Relaxed structures: Pn-3m Cu2O(111) on P63/mmc WSe2(0001)

1 cell of Cu2O(111) on 3 of WSe2(0001), with [1-10] along [1-100]; the film is strained by −4.7% and −4.7% in the plane and +7.9% along its normal. The learned potential PET-MAD placed the film on the substrate, for up to three pairs of terminations. DFT then relaxed up to 6 Å on each side of the interface, with the rest of the substrate held and the rest of the film rigid, and the same atoms of each slab alone.

The interface (36 Cu, 18 O, 24 Se and 12 W atoms), relaxed in r2SCAN+rVV10:
90
Lattice="0 5.7146 0 -4.949 -2.8573 0 0 0 61.44" pbc="T T F"
Se -4.942 0.946 6.77
Se -1.643 0.946 6.77
Se -3.293 3.803 6.77
W -4.945 -0.959 8.434
W -3.296 1.898 8.434
W -1.646 4.755 8.434
Se -4.945 0.945 10.094
Se -1.646 0.945 10.094
Se -3.295 3.802 10.094
Se -1.65 -0.952 13.41
Se -3.299 1.905 13.41
Se 0 1.905 13.41
W -3.299 -1.905 15.076
W -1.65 0.952 15.076
W 0 3.81 15.076
Se -1.65 -0.952 16.743
Se -3.299 1.905 16.743
Se 0 1.905 16.743
Se -3.299 -1.905 19.952
Se -1.65 0.952 19.952
Se 0 3.81 19.952
W -1.65 -0.952 21.618
W -3.299 1.905 21.618
W 0 1.905 21.618
Se -3.299 -1.905 23.284
Se -1.65 0.952 23.284
Se 0 3.81 23.284
Se -1.645 -0.845 26.548
Se -3.307 1.999 26.549
Se -0.009 2.007 26.55
W -3.296 -1.81 28.199
W -1.663 1.059 28.222
W -0.002 3.915 28.226
Se -4.931 -0.873 29.849
Se -1.66 -0.844 29.874
Se -3.318 2.035 29.924
O -0.559 3.154 32.21
Cu -3.751 2.799 32.676
Cu -3.902 0.287 33.011
Cu -1.37 1.776 33.016
Cu -1.326 4.568 32.992
O -2.202 0.295 33.663
O -3.843 3.257 34.571
Cu -4.672 -1.045 35.424
Cu -4.654 1.84 35.44
Cu -2.211 3.241 35.439
Cu -2.191 0.37 35.494
O -0.543 3.255 36.242
O -2.189 0.411 37.318
Cu -3.014 -1.018 38.092
Cu -0.538 0.41 38.089
Cu -3.013 1.841 38.091
Cu -0.54 3.267 38.093
O -3.839 3.269 38.886
O -0.539 3.268 39.94
Cu -3.837 0.41 40.73
Cu -1.365 1.84 40.733
Cu -3.84 3.267 40.733
Cu -1.363 4.698 40.731
O -2.189 0.411 41.526
O -3.838 3.268 42.58
Cu -4.663 -1.017 43.372
Cu -2.19 0.41 43.374
Cu -4.664 1.84 43.373
Cu -2.188 3.267 43.37
O -0.539 3.269 44.166
O -2.188 0.411 45.221
Cu -3.014 -1.018 46.014
Cu -0.538 0.41 46.01
Cu -3.013 1.841 46.012
Cu -0.54 3.267 46.014
O -3.839 3.269 46.807
O -0.539 3.268 47.861
Cu -3.837 0.41 48.651
Cu -1.365 1.84 48.654
Cu -3.84 3.267 48.655
Cu -1.363 4.698 48.653
O -2.189 0.411 49.447
O -3.842 3.267 50.475
Cu -4.673 -1.007 51.229
Cu -4.674 1.827 51.227
Cu -2.177 3.262 51.222
Cu -2.191 0.401 51.302
O -0.544 3.268 52.022
O -2.199 0.398 53.157
Cu -3.05 -1.072 53.877
Cu -0.5 0.398 53.872
Cu -3.045 1.873 53.871
Cu -0.547 3.237 53.913
O -3.851 3.255 54.705

The strained slab of Pn-3m Cu2O(111) alone (36 Cu and 18 O atoms), relaxed in r2SCAN+rVV10:
54
Lattice="0 5.7146 0 -4.949 -2.8573 0 0 0 35.84" pbc="T T F"
O -0.516 3.016 6.578
Cu -3.858 0.185 7.391
Cu -1.372 1.663 7.403
Cu -1.266 4.429 7.413
Cu -3.799 2.634 7.483
O -2.164 0.165 8.112
O -3.838 3.313 9.248
Cu -4.679 -0.999 10.037
Cu -2.179 0.348 9.97
Cu -4.639 1.889 10.075
Cu -2.204 3.266 10.058
O -0.538 3.299 10.807
O -2.191 0.425 11.825
Cu -3.016 -1.005 12.636
Cu -0.54 0.422 12.633
Cu -3.015 1.853 12.635
Cu -0.542 3.28 12.637
O -3.84 3.281 13.43
O -0.541 3.281 14.484
Cu -3.839 0.422 15.274
Cu -1.367 1.852 15.277
Cu -3.842 3.28 15.277
Cu -1.365 4.71 15.276
O -2.191 0.424 16.07
O -3.84 3.281 17.125
Cu -4.665 -1.004 17.916
Cu -2.192 0.422 17.918
Cu -4.666 1.852 17.917
Cu -2.189 3.28 17.914
O -0.541 3.281 18.711
O -2.19 0.423 19.765
Cu -3.016 -1.005 20.558
Cu -0.54 0.422 20.555
Cu -3.015 1.853 20.557
Cu -0.542 3.28 20.558
O -3.84 3.281 21.351
O -0.541 3.281 22.405
Cu -3.839 0.422 23.195
Cu -1.367 1.852 23.198
Cu -3.842 3.28 23.199
Cu -1.365 4.71 23.197
O -2.191 0.424 23.992
O -3.844 3.28 25.019
Cu -4.675 -0.994 25.773
Cu -2.193 0.413 25.846
Cu -4.676 1.839 25.772
Cu -2.179 3.274 25.766
O -0.546 3.28 26.566
O -2.201 0.41 27.701
Cu -3.052 -1.059 28.421
Cu -0.502 0.41 28.416
Cu -3.047 1.885 28.416
Cu -0.549 3.25 28.457
O -3.852 3.267 29.249
